Relaxed surfaces of CaLaCrTiO6 (Pc)

Miller indices refer to the conventional cell with roughly a = 5.5 Å, b = 5.6 Å, c = 9.5 Å, beta = 125.2°. A slab's termination, or an adsorbate's site, needn't be the most stable one. Unless it was free, the lattice is the bulk crystal's, which may come from another functional.

A (010) slab with H added as an adsorbate (Ca4Cr4HLa4O24Ti4, net moment 1 μB), relaxed in r2SCAN with the first 28 atoms held:
41
Lattice="5.4429 0 0 -0.0007 7.7034 0 0 0 26.2527" pbc="T T F"
O 4.331 1.984 6.816
O 4.392 5.695 6.826
O 2.335 3.817 7.531
Ca 5.249 7.673 7.675
Ti 2.854 1.986 7.848
La 5.384 3.89 7.822
Cr 2.826 5.745 7.817
O 2.904 0.006 7.908
O 1.066 1.678 8.843
O 1.049 6.004 8.907
O 3.752 2.267 9.415
O 3.739 5.454 9.435
La 2.582 7.693 10.353
Cr 5.397 1.943 10.468
O 0.311 3.862 10.454
Ti 5.399 5.738 10.489
O 5.039 7.693 10.512
Ca 2.655 3.864 10.809
O 1.484 1.691 11.672
O 1.463 6.007 11.683
O 4.184 2.155 12.07
O 4.205 5.543 12.081
Ca 5.376 0.012 12.944
O 2.318 3.841 13.24
O 3.033 0.01 13.299
Ti 2.678 1.886 13.264
Cr 2.675 5.794 13.284
La 5.303 3.841 13.401
O 1.131 1.593 14.355
O 1.018 6.122 14.351
O 3.769 2.157 14.868
O 3.758 5.558 14.911
La 2.653 0.001 15.832
O 0.141 3.908 15.881
Ti 0.117 5.841 15.936
Ca 2.515 3.854 15.982
Cr 5.338 1.934 16.068
O 4.984 7.635 16.286
O 1.626 5.866 16.939
O 1.647 1.903 17.151
H 1.491 1.845 18.097

A (010) slab with H added as an adsorbate (Ca4Cr4HLa4O24Ti4, net moment 1 μB), relaxed in r2SCAN with the first 28 atoms held:
41
Lattice="5.4429 0 0 -0.0007 7.7034 0 0 0 26.2527" pbc="T T F"
O 4.331 1.984 6.816
O 4.392 5.695 6.826
O 2.335 3.817 7.531
Ca 5.249 7.673 7.675
Ti 2.854 1.986 7.848
La 5.384 3.89 7.822
Cr 2.826 5.745 7.817
O 2.904 0.006 7.908
O 1.066 1.678 8.843
O 1.049 6.004 8.907
O 3.752 2.267 9.415
O 3.739 5.454 9.435
La 2.582 7.693 10.353
Cr 5.397 1.943 10.468
O 0.311 3.862 10.454
Ti 5.399 5.738 10.489
O 5.039 7.693 10.512
Ca 2.655 3.864 10.809
O 1.484 1.691 11.672
O 1.463 6.007 11.683
O 4.184 2.155 12.07
O 4.205 5.543 12.081
Ca 5.376 0.012 12.944
O 2.318 3.841 13.24
O 3.033 0.01 13.299
Ti 2.678 1.886 13.264
Cr 2.675 5.794 13.284
La 5.303 3.841 13.401
O 1.077 1.573 14.331
O 1.01 6.059 14.383
O 3.825 2.242 14.826
O 3.872 5.443 14.875
La 2.555 0.152 15.976
Cr 0.044 2.072 15.975
Ti 0.028 5.931 15.984
Ca 2.713 3.879 16.191
O 4.971 7.634 16.316
O 1.7 1.995 16.941
O 4.962 4.006 16.856
O 1.574 5.794 16.928
H 0.019 3.961 17.68

A (010) slab with H added as an adsorbate (Ca4Cr4HLa4O24Ti4, net moment 1 μB), relaxed in r2SCAN with the first 28 atoms held:
41
Lattice="5.4429 0 0 -0.0007 7.7034 0 0 0 26.2527" pbc="T T F"
O 4.331 1.984 6.816
O 4.392 5.695 6.826
O 2.335 3.817 7.531
Ca 5.249 7.673 7.675
Ti 2.854 1.986 7.848
La 5.384 3.89 7.822
Cr 2.826 5.745 7.817
O 2.904 0.006 7.908
O 1.066 1.678 8.843
O 1.049 6.004 8.907
O 3.752 2.267 9.415
O 3.739 5.454 9.435
La 2.582 7.693 10.353
Cr 5.397 1.943 10.468
O 0.311 3.862 10.454
Ti 5.399 5.738 10.489
O 5.039 7.693 10.512
Ca 2.655 3.864 10.809
O 1.484 1.691 11.672
O 1.463 6.007 11.683
O 4.184 2.155 12.07
O 4.205 5.543 12.081
Ca 5.376 0.012 12.944
O 2.318 3.841 13.24
O 3.033 0.01 13.299
Ti 2.678 1.886 13.264
Cr 2.675 5.794 13.284
La 5.303 3.841 13.401
O 1.044 6.126 14.322
O 1.011 1.608 14.356
O 3.776 2.158 14.812
O 3.793 5.538 14.928
O 0.25 3.874 15.823
La 2.733 0.034 15.913
Ti 0.184 5.836 15.899
Cr 0.063 1.928 16.048
Ca 2.618 3.814 16.133
O 5.091 7.649 16.176
O 1.674 5.863 16.921
O 1.495 1.847 16.982
H 4.284 2.157 17.151

A (010) slab with H added as an adsorbate (Ca4Cr4HLa4O24Ti4, net moment 1 μB), relaxed in HSE06+D4 with the first 28 atoms held:
41
Lattice="5.4429 0 0 -0.0007 7.7034 0 0 0 26.2527" pbc="T T F"
O 4.331 1.984 6.816
O 4.392 5.695 6.826
O 2.335 3.817 7.531
Ca 5.249 7.673 7.675
Ti 2.854 1.986 7.848
La 5.384 3.89 7.822
Cr 2.826 5.745 7.817
O 2.904 0.006 7.908
O 1.066 1.678 8.843
O 1.049 6.004 8.907
O 3.752 2.267 9.415
O 3.739 5.454 9.435
La 2.582 7.693 10.353
Cr 5.397 1.943 10.468
O 0.311 3.862 10.454
Ti 5.399 5.738 10.489
O 5.039 7.693 10.512
Ca 2.655 3.864 10.809
O 1.484 1.691 11.672
O 1.463 6.007 11.683
O 4.184 2.155 12.07
O 4.205 5.543 12.081
Ca 5.376 0.012 12.944
O 2.318 3.841 13.24
O 3.033 0.01 13.299
Ti 2.678 1.886 13.264
Cr 2.675 5.794 13.284
La 5.303 3.841 13.401
O 1.15 1.584 14.323
O 1.014 6.125 14.339
O 3.757 2.16 14.849
O 3.756 5.561 14.901
La 2.651 7.702 15.794
O 0.138 3.925 15.85
Ca 2.499 3.864 15.941
Ti 0.113 5.85 15.909
Cr 5.337 1.933 16.058
O 4.957 7.619 16.269
O 1.606 5.88 16.904
O 1.67 1.903 17.123
H 1.543 1.846 18.07
